Relaxed crystal structures

CuTeSeCl (P21/c), relaxed in r2SCAN+D4:
{"group": "P2_1/c", "cell": {"a": 7.95, "b": 4.871, "c": 11.758, "beta": 117.21}, "sites": [["Cu", "4e", 0.1776, 0.148, 0.247], ["Te", "4e", 0.2761, -0.0036, 0.6365], ["Se", "4e", 0.4178, 0.6909, 0.8466], ["Cl", "4e", 0.0829, 0.1265, 0.8806]]}

Ge4TeSe3 (P3m1), relaxed in r2SCAN+D4:
{"group": "P3m1", "cell": {"a": 3.824, "c": 15.882}, "sites": [["Se", "1b", "1/3", "2/3", 0], ["Ge", "1a", 0, 0, 0.0828], ["Ge", "1c", "2/3", "1/3", 0.2051], ["Se", "1b", "1/3", "2/3", 0.2877], ["Se", "1c", "2/3", "1/3", 0.4885], ["Ge", "1a", 0, 0, 0.5702], ["Ge", "1b", "1/3", "2/3", 0.6909], ["Te", "1c", "2/3", "1/3", 0.7882]]}

AlSiTe3 (P-31m), relaxed in r2SCAN+D4:
{"group": "P-31m", "cell": {"a": 6.863, "c": 7.206}, "sites": [["Al", "2c", "1/3", "2/3", 0], ["Si", "2e", 0, 0, 0.1581], ["Te", "6k", 0.354, 0, 0.2452]]}

ScSiTe3 (R-3), relaxed in r2SCAN+D4:
{"group": "R-3", "cell": {"a": 7.03, "c": 21.638}, "sites": [["Sc", "6c", 0, 0, 0.3335], ["Si", "6c", 0, 0, 0.0528], ["Te", "18f", 0.3431, 0.0004, 0.0856]]}

AlGeTe3 (C2/m), relaxed in r2SCAN+D4:
{"group": "C2/m", "cell": {"a": 6.929, "b": 12.009, "c": 7.605, "beta": 107.47}, "sites": [["Al", "4g", 0, 0.3329, 0], ["Ge", "4i", 0.0548, 0, 0.1646], ["Te", "4i", 0.7179, 0, 0.2444], ["Te", "8j", 0.2621, 0.1815, 0.2433]]}

AlGeTe3 (P-1), relaxed in r2SCAN+D4:
{"group": "P-1", "cell": {"a": 7.17, "b": 7.245, "c": 7.772, "alpha": 83.28, "beta": 108.38, "gamma": 120.12}, "sites": [["Al", "2i", 0.4457, 0.6876, 0.351], ["Ge", "2i", 0.0371, -0.0156, 0.1668], ["Te", "2i", 0.7383, 0.0304, 0.2424], ["Te", "2i", 0.0377, 0.6316, 0.2489], ["Te", "2i", 0.4422, 0.3307, 0.2821]]}

AlGeTe3 (P-3m1), relaxed in r2SCAN+D4:
{"group": "P-3m1", "cell": {"a": 4.086, "c": 21.196}, "sites": [["Ge", "1a", 0, 0, 0], ["Te", "2d", "1/3", "2/3", 0.0794], ["Al", "2d", "1/3", "2/3", 0.1996], ["Te", "2d", "1/3", "2/3", 0.7428], ["Te", "2d", "1/3", "2/3", 0.4235], ["Ge", "1b", 0, 0, 0.5]]}
